Relaxed structures from a DFT study of Mn at the Σ13 (431)[-111] symmetric tilt grain boundary in fcc Cu

They can include metastable forms and reference structures, such as a clean host or a free molecule. Learned potentials proposed many of the starting structures, and made any amorphous part.

A periodic cell (203 Cu and 1 Mn atoms, net moment 4.3 μB), relaxed in r2SCAN with the first 30 atoms held:
204
Lattice="8.2576 5.2632 0 -2.0644 10.5264 0 0 0 24.3957" pbc="T T T"
Cu -0.011 1.46 0
Cu 4.099 2.841 0
Cu 1.796 4.2 0
Cu 4.048 5.269 0
Cu 2.053 6.723 0
Cu -0.03 8.105 0
Cu 6.164 8.105 0
Cu 3.86 9.463 0
Cu -0.081 10.531 0
Cu 6.112 10.532 0
Cu 4.118 11.986 0
Cu 5.925 14.727 0
Cu 0.014 5.767 1.167
Cu 6.208 5.767 1.167
Cu 2.079 11.029 1.167
Cu 2.089 2.034 1.319
Cu 4.154 7.297 1.319
Cu 6.218 12.56 1.319
Cu -0.046 3.351 1.593
Cu 2.018 8.614 1.593
Cu 4.084 13.877 1.593
Cu -0.046 3.351 22.803
Cu 2.018 8.614 22.803
Cu 4.084 13.877 22.803
Cu 2.089 2.034 23.076
Cu 4.154 7.297 23.076
Cu 6.218 12.56 23.076
Cu 0.014 5.767 23.229
Cu 6.208 5.767 23.229
Cu 2.079 11.029 23.229
Cu 4.131 4.705 2.213
Cu 0.002 9.969 2.212
Cu 6.195 9.968 2.212
Cu 0.051 0.904 2.391
Cu 2.115 6.167 2.392
Cu 4.179 11.429 2.39
Cu 2.076 12.866 2.75
Cu 0.012 7.603 2.75
Cu 6.205 7.603 2.751
Cu 2.031 3.76 3.069
Cu 4.095 9.023 3.069
Cu 6.16 14.287 3.067
Cu 0.017 5.152 3.513
Cu 6.211 5.152 3.512
Cu 2.082 10.415 3.513
Cu 2.084 1.341 3.801
Cu 4.148 6.604 3.802
Cu 6.212 11.867 3.801
Cu 0.001 2.734 4.134
Cu 2.065 7.997 4.134
Cu 4.129 13.26 4.132
Cu 4.116 4.137 4.563
Cu -0.011 9.403 4.562
Cu 6.182 9.402 4.563
Cu 0.014 0.311 4.86
Cu 2.077 5.572 4.861
Cu 4.142 10.835 4.86
Cu 0.011 6.989 5.208
Cu 6.205 6.99 5.209
Cu 2.076 12.251 5.209
Cu 2.055 3.139 5.566
Cu 4.12 8.403 5.566
Cu 6.184 13.667 5.561
Cu -0.002 4.546 5.933
Cu 6.191 4.545 5.928
Cu 2.065 9.81 5.933
Cu 4.131 5.982 6.258
Cu 0.005 11.249 6.259
Cu 6.196 11.247 6.257
Cu 0.01 2.13 6.624
Cu 2.073 7.392 6.622
Cu 4.137 12.654 6.62
Cu 4.116 3.537 6.98
Cu -0.008 8.807 6.977
Cu 6.183 8.805 6.982
Cu 2.052 4.955 7.328
Cu 4.12 10.224 7.331
Cu 6.184 15.488 7.325
Cu 0.012 6.39 7.628
Cu 6.207 6.391 7.626
Cu 2.079 11.654 7.634
Cu 4.129 7.796 8.05
Cu 6.193 13.064 8.038
Cu 2.063 2.532 8.056
Cu -0.019 3.928 8.392
Cu 2.054 9.195 8.387
Cu 4.106 14.456 8.377
Cu 4.113 5.373 8.677
Cu -0.012 10.642 8.681
Cu 6.179 10.643 8.68
Cu 0.035 1.506 9.123
Cu 2.099 6.767 9.112
Cu 4.165 12.04 9.127
Cu 4.11 2.927 9.442
Cu -0.005 8.194 9.421
Cu 6.182 8.19 9.435
Cu 2.01 4.358 9.799
Cu 4.084 9.624 9.807
Cu 6.133 14.889 9.786
Cu 0.007 5.829 9.988
Cu 6.191 5.829 9.981
Cu 2.07 11.087 9.995
Cu 2.107 1.907 10.608
Cu 4.169 7.174 10.575
Cu 6.247 12.455 10.556
Cu -0.025 3.232 10.873
Cu 2.022 8.492 10.861
Cu 4.084 13.806 10.851
Cu 4.094 4.771 11.03
Cu -0.062 10.013 11.024
Cu 6.189 10.018 11.027
Cu 0.244 1.055 12.169
Cu 2.053 3.815 12.197
Cu 0.069 5.262 12.205
Cu 6.238 5.281 12.204
Cu 2.326 6.336 12.171
Cu 0.009 7.688 12.187
Cu 6.212 7.694 12.187
Cu 4.102 9.02 12.196
Cu 2.037 10.497 12.203
Mn 4.344 11.579 12.191
Cu 2.06 12.964 12.192
Cu 6.16 14.312 12.198
Cu 4.086 4.763 13.367
Cu -0.069 10.004 13.372
Cu 6.184 10.01 13.371
Cu -0.032 3.216 13.515
Cu 2.017 8.477 13.526
Cu 4.08 13.799 13.544
Cu 2.099 1.897 13.775
Cu 4.162 7.165 13.808
Cu 6.245 12.449 13.832
Cu -0.003 5.822 14.419
Cu 6.18 5.821 14.424
Cu 2.06 11.082 14.407
Cu 2 4.349 14.595
Cu 4.074 9.617 14.585
Cu 6.125 14.882 14.61
Cu 4.102 2.921 14.953
Cu -0.009 8.188 14.976
Cu 6.175 8.182 14.96
Cu 0.028 1.499 15.272
Cu 2.093 6.76 15.281
Cu 4.159 12.033 15.265
Cu 4.103 5.366 15.72
Cu -0.021 10.636 15.715
Cu 6.169 10.636 15.717
Cu -0.028 3.919 16.004
Cu 2.047 9.188 16.008
Cu 4.099 14.448 16.021
Cu 2.057 2.525 16.336
Cu 4.123 7.79 16.341
Cu 6.188 13.057 16.355
Cu 0.005 6.384 16.771
Cu 6.2 6.385 16.772
Cu 2.074 11.648 16.762
Cu 2.044 4.948 17.067
Cu 4.113 10.217 17.063
Cu 6.177 15.481 17.072
Cu 4.109 3.532 17.417
Cu -0.014 8.802 17.42
Cu 6.176 8.8 17.415
Cu 0.006 2.124 17.771
Cu 2.07 7.387 17.772
Cu 4.133 12.648 17.774
Cu 4.127 5.978 18.138
Cu 0.001 11.244 18.136
Cu 6.191 11.242 18.138
Cu -0.008 4.54 18.464
Cu 6.186 4.54 18.468
Cu 2.06 9.805 18.463
Cu 2.05 3.134 18.831
Cu 4.116 8.398 18.829
Cu 6.18 13.661 18.835
Cu 0.009 6.985 19.187
Cu 6.203 6.984 19.186
Cu 2.073 12.247 19.186
Cu 0.011 0.307 19.535
Cu 2.074 5.569 19.534
Cu 4.139 10.831 19.535
Cu 4.113 4.134 19.834
Cu -0.014 9.4 19.834
Cu 6.179 9.398 19.834
Cu -0.001 2.729 20.263
Cu 2.064 7.993 20.262
Cu 4.128 13.255 20.264
Cu 2.083 1.337 20.595
Cu 4.146 6.599 20.593
Cu 6.21 11.862 20.595
Cu 0.016 5.149 20.883
Cu 6.209 5.149 20.884
Cu 2.08 10.412 20.883
Cu 2.029 3.758 21.326
Cu 4.094 9.02 21.326
Cu 6.158 14.285 21.328
Cu 0.011 7.6 21.644
Cu 6.204 7.6 21.644
Cu 2.075 12.863 21.644
Cu 0.05 0.9 22.006
Cu 2.114 6.164 22.006
Cu 4.179 11.425 22.007
Cu 4.129 4.702 22.184
Cu 0 9.965 22.184
Cu 6.194 9.964 22.184

A periodic cell (203 Cu and 1 Mn atoms, net moment 4.3 μB), relaxed in r2SCAN with the first 30 atoms held:
204
Lattice="8.2576 5.2632 0 -2.0644 10.5264 0 0 0 24.3957" pbc="T T T"
Cu -0.011 1.46 0
Cu 4.099 2.841 0
Cu 1.796 4.2 0
Cu 4.048 5.269 0
Cu 2.053 6.723 0
Cu -0.03 8.105 0
Cu 6.164 8.105 0
Cu 3.86 9.463 0
Cu -0.081 10.531 0
Cu 6.112 10.532 0
Cu 4.118 11.986 0
Cu 5.925 14.727 0
Cu 0.014 5.767 1.167
Cu 6.208 5.767 1.167
Cu 2.079 11.029 1.167
Cu 2.089 2.034 1.319
Cu 4.154 7.297 1.319
Cu 6.218 12.56 1.319
Cu -0.046 3.351 1.593
Cu 2.018 8.614 1.593
Cu 4.084 13.877 1.593
Cu -0.046 3.351 22.803
Cu 2.018 8.614 22.803
Cu 4.084 13.877 22.803
Cu 2.089 2.034 23.076
Cu 4.154 7.297 23.076
Cu 6.218 12.56 23.076
Cu 0.014 5.767 23.229
Cu 6.208 5.767 23.229
Cu 2.079 11.029 23.229
Cu 4.131 4.705 2.211
Cu 0.002 9.967 2.213
Cu 6.195 9.969 2.213
Cu 0.051 0.902 2.39
Cu 2.115 6.167 2.391
Cu 4.179 11.431 2.392
Cu 6.205 7.604 2.749
Cu 0.012 7.602 2.751
Cu 2.077 12.866 2.751
Cu 2.032 3.76 3.067
Cu 4.096 9.024 3.069
Cu 6.16 14.285 3.07
Cu 0.017 5.152 3.512
Cu 6.211 5.152 3.513
Cu 2.083 10.416 3.514
Cu 2.085 1.339 3.8
Cu 4.149 6.605 3.8
Cu 6.213 11.867 3.803
Cu 0.001 2.733 4.131
Cu 2.065 7.998 4.134
Cu 4.13 13.26 4.137
Cu 4.119 4.139 4.56
Cu -0.01 9.401 4.564
Cu 6.183 9.403 4.563
Cu 0.014 0.308 4.859
Cu 2.078 5.572 4.857
Cu 4.144 10.836 4.864
Cu 0.012 6.989 5.209
Cu 6.205 6.99 5.207
Cu 2.078 12.252 5.212
Cu 2.058 3.139 5.559
Cu 4.122 8.404 5.565
Cu 6.186 13.664 5.568
Cu 0.001 4.547 5.93
Cu 6.194 4.546 5.932
Cu 2.066 9.811 5.935
Cu 4.133 5.985 6.254
Cu 0.005 11.247 6.256
Cu 6.197 11.248 6.262
Cu 0.01 2.129 6.615
Cu 2.075 7.392 6.617
Cu 4.141 12.654 6.629
Cu 4.123 3.541 6.976
Cu -0.008 8.803 6.983
Cu 6.185 8.806 6.981
Cu 2.058 4.955 7.322
Cu 4.12 10.222 7.336
Cu 6.185 15.483 7.326
Cu 0.014 6.39 7.628
Cu 6.204 6.391 7.625
Cu 2.081 11.653 7.636
Cu 2.066 2.537 8.038
Cu 4.129 7.8 8.05
Cu 6.195 13.06 8.062
Cu -0.014 3.931 8.387
Cu 2.049 9.192 8.391
Cu 4.12 14.455 8.39
Cu 4.122 5.376 8.673
Cu -0.01 10.644 8.674
Cu 6.181 10.641 8.684
Cu 0.021 1.512 9.095
Cu 2.101 6.76 9.096
Cu 4.164 12.031 9.13
Cu 4.122 2.93 9.431
Cu -0.008 8.192 9.439
Cu 6.18 8.19 9.434
Cu 2.023 4.365 9.8
Cu 4.077 9.628 9.812
Cu 6.169 14.903 9.802
Cu 0.012 5.825 9.986
Cu 6.204 5.823 9.988
Cu 2.062 11.09 10.005
Cu 2.069 1.921 10.539
Cu 4.179 7.17 10.571
Cu 6.255 12.441 10.601
Cu -0.035 3.24 10.866
Cu 2.046 8.452 10.853
Cu 4.137 13.768 10.861
Cu 4.117 4.767 11.027
Cu 0.014 10.035 11.032
Cu 6.185 10.017 11.028
Cu 0.278 1.068 12.168
Cu 2.037 3.8 12.198
Cu 6.278 5.245 12.205
Cu 0.054 5.27 12.206
Cu 2.335 6.309 12.162
Cu 0.038 7.691 12.184
Cu 6.235 7.663 12.186
Cu 4.172 9.012 12.195
Cu 2.211 10.406 12.206
Cu 4.431 11.563 12.172
Mn 2.072 12.883 12.196
Cu 6.225 14.338 12.197
Cu 4.105 4.762 13.369
Cu 0.006 10.024 13.365
Cu 6.174 10.009 13.369
Cu -0.045 3.225 13.523
Cu 2.036 8.431 13.531
Cu 4.132 13.757 13.531
Cu 2.055 1.911 13.845
Cu 4.169 7.161 13.809
Cu 6.247 12.432 13.78
Cu -0.005 5.817 14.422
Cu 6.188 5.817 14.418
Cu 2.045 11.087 14.4
Cu 2.007 4.356 14.595
Cu 4.06 9.62 14.578
Cu 6.157 14.896 14.593
Cu 4.112 2.926 14.963
Cu -0.017 8.184 14.954
Cu 6.168 8.184 14.959
Cu 0.01 1.505 15.3
Cu 2.09 6.752 15.299
Cu 4.153 12.024 15.262
Cu 4.108 5.37 15.722
Cu -0.025 10.637 15.721
Cu 6.165 10.634 15.712
Cu -0.027 3.922 16.01
Cu 2.036 9.184 16.002
Cu 4.109 14.448 16.006
Cu 4.119 7.793 16.34
Cu 6.186 13.053 16.329
Cu 2.056 2.53 16.354
Cu 0.004 6.384 16.77
Cu 6.194 6.385 16.773
Cu 2.071 11.647 16.762
Cu 2.046 4.948 17.073
Cu 4.108 10.214 17.058
Cu 6.174 15.476 17.07
Cu 4.114 3.536 17.421
Cu -0.018 8.798 17.413
Cu 6.174 8.8 17.416
Cu 0.002 2.124 17.78
Cu 2.068 7.387 17.777
Cu 4.134 12.648 17.765
Cu 4.125 5.981 18.141
Cu -0.002 11.242 18.139
Cu 6.189 11.242 18.133
Cu -0.008 4.541 18.467
Cu 6.186 4.539 18.464
Cu 2.057 9.805 18.461
Cu 2.051 3.134 18.837
Cu 4.115 8.399 18.83
Cu 6.18 13.658 18.827
Cu 0.007 6.984 19.186
Cu 6.2 6.985 19.188
Cu 2.073 12.247 19.183
Cu 0.009 0.304 19.536
Cu 2.073 5.569 19.538
Cu 4.138 10.832 19.53
Cu 4.114 4.136 19.837
Cu -0.015 9.398 19.833
Cu 6.177 9.399 19.834
Cu -0.002 2.728 20.266
Cu 2.062 7.994 20.262
Cu 4.127 13.255 20.259
Cu 2.081 1.335 20.596
Cu 4.145 6.6 20.596
Cu 6.21 11.862 20.593
Cu 0.014 5.149 20.884
Cu 6.208 5.148 20.883
Cu 2.08 10.413 20.881
Cu 2.028 3.758 21.329
Cu 4.092 9.022 21.326
Cu 6.157 14.282 21.325
Cu 0.01 7.599 21.643
Cu 6.203 7.6 21.645
Cu 2.075 12.863 21.642
Cu 0.05 0.898 22.007
Cu 2.114 6.164 22.006
Cu 4.178 11.427 22.004
Cu 4.129 4.701 22.186
Cu 0 9.963 22.184
Cu 6.192 9.965 22.184

A periodic cell (203 Cu and 1 Mn atoms, net moment 4.4 μB), relaxed in r2SCAN with the first 30 atoms held:
204
Lattice="8.2576 5.2632 0 -2.0644 10.5264 0 0 0 24.3957" pbc="T T T"
Cu -0.011 1.46 0
Cu 4.099 2.841 0
Cu 1.796 4.2 0
Cu 4.048 5.269 0
Cu 2.053 6.723 0
Cu -0.03 8.105 0
Cu 6.164 8.105 0
Cu 3.86 9.463 0
Cu -0.081 10.531 0
Cu 6.112 10.532 0
Cu 4.118 11.986 0
Cu 5.925 14.727 0
Cu 0.014 5.767 1.167
Cu 6.208 5.767 1.167
Cu 2.079 11.029 1.167
Cu 2.089 2.034 1.319
Cu 4.154 7.297 1.319
Cu 6.218 12.56 1.319
Cu -0.046 3.351 1.593
Cu 2.018 8.614 1.593
Cu 4.084 13.877 1.593
Cu -0.046 3.351 22.803
Cu 2.018 8.614 22.803
Cu 4.084 13.877 22.803
Cu 2.089 2.034 23.076
Cu 4.154 7.297 23.076
Cu 6.218 12.56 23.076
Cu 0.014 5.767 23.229
Cu 6.208 5.767 23.229
Cu 2.079 11.029 23.229
Cu 4.123 4.686 2.208
Cu -0.006 9.949 2.207
Cu 6.185 9.947 2.207
Cu 0.048 0.886 2.387
Cu 2.113 6.149 2.388
Cu 4.177 11.411 2.387
Cu 0.009 7.586 2.752
Cu 6.203 7.585 2.754
Cu 2.074 12.85 2.752
Cu 2.026 3.74 3.076
Cu 4.09 9.002 3.079
Cu 6.154 14.267 3.074
Cu 0.008 5.125 3.508
Cu 6.202 5.127 3.51
Cu 2.074 10.391 3.509
Cu 4.141 6.576 3.802
Cu 0.013 11.84 3.8
Cu 6.205 11.84 3.798
Cu -0.005 2.704 4.132
Cu 2.059 7.966 4.134
Cu 4.124 13.23 4.132
Cu 4.107 4.106 4.562
Cu -0.021 9.372 4.557
Cu 6.171 9.37 4.562
Cu 0.003 0.277 4.86
Cu 2.066 5.536 4.861
Cu 4.132 10.803 4.862
Cu 0.002 6.952 5.2
Cu 6.196 6.955 5.206
Cu 2.068 12.218 5.205
Cu 2.047 3.099 5.569
Cu 4.11 8.362 5.573
Cu 6.173 13.627 5.566
Cu -0.014 4.5 5.928
Cu 6.178 4.503 5.929
Cu 2.051 9.766 5.926
Cu 4.117 5.938 6.259
Cu -0.008 11.205 6.259
Cu 6.184 11.204 6.255
Cu 0.001 2.084 6.618
Cu 2.065 7.338 6.622
Cu 4.129 12.609 6.625
Cu 4.102 3.492 6.985
Cu -0.027 8.755 6.967
Cu 6.168 8.759 6.986
Cu 2.035 4.902 7.336
Cu 4.101 10.174 7.332
Cu 6.165 15.441 7.325
Cu 0.002 6.334 7.608
Cu 6.188 6.346 7.613
Cu 2.065 11.609 7.612
Cu 2.054 2.467 8.073
Cu 4.121 7.73 8.065
Cu 6.179 13.004 8.055
Cu -0.039 3.859 8.388
Cu 2.031 9.113 8.368
Cu 4.095 14.392 8.381
Cu 4.085 5.316 8.681
Cu -0.044 10.576 8.685
Cu 6.155 10.592 8.677
Cu 0.006 1.467 9.121
Cu 2.094 6.712 9.144
Cu 4.161 11.985 9.149
Cu -0.016 8.101 9.405
Cu 4.107 2.858 9.458
Cu 6.166 8.138 9.462
Cu 1.976 4.282 9.801
Cu 4.066 9.546 9.778
Cu 6.123 14.831 9.781
Cu -0.032 5.751 9.94
Cu 6.156 5.76 9.937
Cu 2.056 10.988 9.916
Cu 4.17 7.135 10.673
Cu 6.25 12.421 10.663
Mn 2.083 1.795 10.839
Cu -0.077 3.2 10.93
Cu 2.033 8.457 10.896
Cu 4.088 13.737 10.894
Cu 4.053 4.716 11.028
Cu -0.035 9.848 11.015
Cu 6.118 10.01 11.027
Cu 2.081 10.595 12.15
Cu 2.033 3.912 12.239
Cu 0.011 5.313 12.165
Cu 6.178 5.295 12.158
Cu 4.097 9.119 12.198
Cu 6.163 14.374 12.2
Cu 2.287 6.386 12.349
Cu 0.014 7.711 12.314
Cu 6.184 7.731 12.275
Cu 4.358 11.633 12.338
Cu 2.115 13.027 12.328
Cu 0.102 1.07 12.598
Cu -0.029 10.112 13.347
Cu 4.095 4.84 13.381
Cu 6.157 10.086 13.367
Cu 2.035 8.598 13.54
Cu -0.031 3.343 13.563
Cu 4.123 13.851 13.563
Cu 2.118 1.998 13.814
Cu 4.17 7.248 13.825
Cu 6.238 12.498 13.823
Cu 0.016 5.879 14.394
Cu 6.215 5.884 14.385
Cu 2.082 11.149 14.385
Cu 2.028 4.426 14.635
Cu 4.085 9.684 14.602
Cu 6.164 14.95 14.606
Cu 4.129 2.99 14.975
Cu 6.183 8.248 14.971
Cu -0.007 8.255 14.956
Cu 0.045 1.568 15.283
Cu 2.106 6.831 15.271
Cu 4.171 12.086 15.275
Cu 4.131 5.437 15.726
Cu 0.002 10.697 15.712
Cu 6.19 10.691 15.719
Cu -0.011 3.984 16.025
Cu 6.188 3.986 16.017
Cu 2.053 9.249 16.009
Cu 6.2 13.11 16.346
Cu 2.071 2.583 16.358
Cu 4.132 7.849 16.353
Cu 0.022 6.438 16.759
Cu 6.216 6.435 16.761
Cu 2.086 11.699 16.758
Cu 2.065 5.008 17.081
Cu 4.127 10.267 17.07
Cu 6.194 15.531 17.071
Cu 4.126 3.585 17.421
Cu -0.004 8.848 17.414
Cu 6.188 8.846 17.421
Cu 0.016 2.168 17.778
Cu 2.08 7.434 17.773
Cu 4.145 12.694 17.774
Cu 4.142 6.025 18.143
Cu 0.011 11.285 18.137
Cu 6.205 11.286 18.138
Cu 0.005 4.585 18.468
Cu 6.2 4.584 18.465
Cu 2.07 9.847 18.463
Cu 2.061 3.174 18.84
Cu 4.125 8.438 18.838
Cu 6.19 13.7 18.834
Cu 0.018 7.021 19.184
Cu 6.212 7.021 19.187
Cu 2.082 12.283 19.184
Cu 0.02 0.338 19.537
Cu 2.085 5.604 19.539
Cu 4.149 10.866 19.536
Cu 4.123 4.167 19.835
Cu -0.005 9.43 19.832
Cu 6.187 9.43 19.835
Cu 0.005 2.759 20.265
Cu 2.068 8.022 20.263
Cu 4.134 13.285 20.263
Cu 2.088 1.363 20.593
Cu 4.153 6.628 20.595
Cu 6.217 11.89 20.592
Cu 0.024 5.175 20.882
Cu 6.217 5.174 20.881
Cu 2.089 10.438 20.88
Cu 2.034 3.779 21.337
Cu 4.098 9.042 21.336
Cu 6.163 14.304 21.335
Cu 0.013 7.617 21.648
Cu 6.206 7.618 21.649
Cu 2.077 12.88 21.648
Cu 0.052 0.917 22.003
Cu 2.117 6.181 22.005
Cu 4.181 11.445 22.003
Cu 4.138 4.721 22.18
Cu 0.009 9.984 22.179
Cu 6.202 9.985 22.18

A periodic cell (204 Cu and 1 Mn atoms, net moment 4.4 μB), relaxed in r2SCAN with the first 30 atoms held:
205
Lattice="8.2576 5.2632 0 -2.0644 10.5264 0 0 0 24.3957" pbc="T T T"
Cu -0.011 1.46 0
Cu 4.099 2.841 0
Cu 1.796 4.2 0
Cu 4.048 5.269 0
Cu 2.053 6.723 0
Cu -0.03 8.105 0
Cu 6.164 8.105 0
Cu 3.86 9.463 0
Cu -0.081 10.531 0
Cu 6.112 10.532 0
Cu 4.118 11.986 0
Cu 5.925 14.727 0
Cu 0.014 5.767 1.167
Cu 6.208 5.767 1.167
Cu 2.079 11.029 1.167
Cu 2.089 2.034 1.319
Cu 4.154 7.297 1.319
Cu 6.218 12.56 1.319
Cu -0.046 3.351 1.593
Cu 2.018 8.614 1.593
Cu 4.084 13.877 1.593
Cu -0.046 3.351 22.803
Cu 2.018 8.614 22.803
Cu 4.084 13.877 22.803
Cu 2.089 2.034 23.076
Cu 4.154 7.297 23.076
Cu 6.218 12.56 23.076
Cu 0.014 5.767 23.229
Cu 6.208 5.767 23.229
Cu 2.079 11.029 23.229
Cu 4.133 4.701 2.204
Cu 0.003 9.966 2.202
Cu 6.2 9.966 2.21
Cu 0.053 0.906 2.381
Cu 2.117 6.16 2.382
Cu 4.184 11.42 2.373
Cu 0.014 7.602 2.741
Cu 6.209 7.605 2.745
Cu 2.077 12.864 2.731
Cu 6.165 14.294 3.048
Cu 2.034 3.76 3.057
Cu 4.101 9.017 3.056
Cu 0.022 5.153 3.507
Cu 6.216 5.158 3.5
Cu 2.085 10.406 3.494
Cu 2.088 1.34 3.782
Cu 4.154 6.594 3.788
Cu 6.218 11.868 3.79
Cu 0.008 2.738 4.124
Cu 2.07 7.985 4.114
Cu 4.137 13.263 4.088
Cu 4.126 4.127 4.544
Cu -0.005 9.4 4.54
Cu 6.193 9.404 4.559
Cu 0.022 0.318 4.837
Cu 2.087 5.562 4.846
Cu 4.151 10.827 4.823
Cu 0.019 6.985 5.196
Cu 6.216 6.994 5.197
Cu 2.079 12.244 5.17
Cu 4.13 8.385 5.535
Cu 6.2 13.676 5.529
Cu 2.068 3.137 5.55
Cu 0.012 4.55 5.926
Cu 6.206 4.555 5.896
Cu 2.069 9.793 5.892
Cu 4.146 5.961 6.235
Cu 0.008 11.246 6.227
Cu 6.206 11.253 6.248
Cu 4.148 12.669 6.517
Cu 0.023 2.139 6.605
Cu 2.086 7.37 6.593
Cu 0.007 8.802 6.948
Cu 4.136 3.526 6.958
Cu 6.198 8.809 6.974
Cu 2.073 4.947 7.32
Cu 4.127 10.198 7.258
Cu 6.203 15.498 7.291
Cu 0.03 6.388 7.623
Cu 6.226 6.392 7.609
Cu 2.069 11.635 7.568
Cu 2.079 2.528 8.033
Cu 4.15 7.751 7.999
Cu 6.225 13.085 8.002
Cu 6.205 3.961 8.321
Cu 2.062 9.161 8.33
Cu -0.003 3.935 8.384
Cu -0.005 10.634 8.647
Cu 4.141 5.359 8.667
Cu 6.183 10.655 8.674
Cu 4.146 12.083 8.867
Cu 0.044 1.516 9.088
Cu 2.136 6.753 9.103
Cu 4.139 2.911 9.416
Cu 0.032 8.195 9.405
Cu 6.207 8.176 9.42
Cu 4.105 9.518 9.678
Cu 2.037 4.345 9.793
Cu 6.191 14.913 9.763
Cu 2.049 11.036 9.927
Cu 0.04 5.827 9.985
Cu 6.222 5.822 9.976
Cu 6.306 12.483 10.524
Cu 2.101 1.9 10.559
Cu 4.207 7.175 10.605
Cu 2.063 8.47 10.849
Cu 4.171 13.843 10.758
Cu -0.013 3.228 10.867
Cu 4.115 4.77 11.02
Cu -0.011 10.012 11.022
Cu 6.221 10.01 11.015
Cu 4.174 11.434 11.087
Cu 0.275 1.06 12.172
Cu 2.069 3.792 12.197
Cu 0.083 5.259 12.205
Cu 6.252 5.256 12.203
Cu 2.345 6.323 12.17
Cu 0.048 7.689 12.184
Cu 6.238 7.688 12.186
Cu 4.162 9.097 12.195
Cu 2.109 10.458 12.201
Mn 2.164 12.926 12.194
Cu 6.205 14.335 12.197
Cu 4.17 11.424 13.316
Cu 4.107 4.764 13.377
Cu -0.015 10 13.373
Cu 6.218 9.999 13.384
Cu -0.018 3.212 13.521
Cu 2.058 8.454 13.536
Cu 4.17 13.835 13.636
Cu 2.093 1.889 13.825
Cu 4.204 7.165 13.773
Cu 6.308 12.477 13.859
Cu 0.031 5.819 14.422
Cu 6.212 5.813 14.428
Cu 2.042 11.028 14.472
Cu 2.028 4.336 14.601
Cu 6.186 14.905 14.632
Cu 4.097 9.503 14.714
Cu 4.133 2.904 14.977
Cu 0.029 8.187 14.991
Cu 6.201 8.167 14.975
Cu 0.039 1.508 15.307
Cu 2.133 6.747 15.29
Cu 4.14 12.078 15.532
Cu 4.133 5.351 15.729
Cu -0.012 10.627 15.747
Cu 6.173 10.649 15.722
Cu -0.011 3.927 16.012
Cu 6.199 3.954 16.076
Cu 2.056 9.154 16.065
Cu 2.075 2.521 16.359
Cu 4.145 7.743 16.395
Cu 6.221 13.078 16.39
Cu 0.025 6.382 16.776
Cu 6.221 6.386 16.789
Cu 2.063 11.628 16.828
Cu 2.066 4.941 17.075
Cu 4.12 10.19 17.136
Cu 6.198 15.492 17.105
Cu 4.13 3.521 17.438
Cu 0.002 8.798 17.449
Cu 6.192 8.804 17.422
Cu 0.019 2.133 17.79
Cu 2.083 7.364 17.802
Cu 4.144 12.663 17.879
Cu 6.202 11.247 18.148
Cu 4.143 5.955 18.16
Cu 0.004 11.241 18.168
Cu 0.007 4.544 18.471
Cu 6.203 4.55 18.502
Cu 2.065 9.788 18.505
Cu 2.064 3.132 18.845
Cu 4.128 8.379 18.861
Cu 6.197 13.671 18.866
Cu 0.017 6.981 19.199
Cu 6.213 6.989 19.198
Cu 2.076 12.239 19.224
Cu 2.084 5.558 19.549
Cu 0.019 0.313 19.559
Cu 4.148 10.823 19.572
Cu 6.19 9.4 19.839
Cu 4.124 4.124 19.852
Cu -0.007 9.397 19.857
Cu 0.007 2.733 20.273
Cu 2.069 7.981 20.282
Cu 4.136 13.258 20.308
Cu 2.086 1.336 20.613
Cu 4.153 6.589 20.608
Cu 6.217 11.864 20.605
Cu 0.021 5.149 20.889
Cu 6.215 5.154 20.897
Cu 2.083 10.403 20.903
Cu 2.033 3.757 21.337
Cu 4.099 9.015 21.34
Cu 6.163 14.29 21.347
Cu 6.208 7.601 21.649
Cu 0.013 7.599 21.654
Cu 2.077 12.861 21.663
Cu 0.053 0.902 22.017
Cu 2.118 6.157 22.016
Cu 4.183 11.417 22.023
Cu 4.131 4.697 22.193
Cu 0.001 9.962 22.195
Cu 6.198 9.963 22.187
